Relaxed crystal structures

MgTi2O5 (C2/c), relaxed in r2SCAN+U:
{"group": "C2/c", "cell": {"a": 10.02, "b": 5.13, "c": 7.014, "beta": 110.45}, "sites": [["Mg", "4a", 0, 0, 0], ["Ti", "8f", 0.134, 0.4858, 0.2217], ["O", "4e", 0, 0.2176, 0.25], ["O", "8f", 0.0856, 0.3514, 0.9454], ["O", "8f", 0.1941, 0.1722, 0.6638]]}
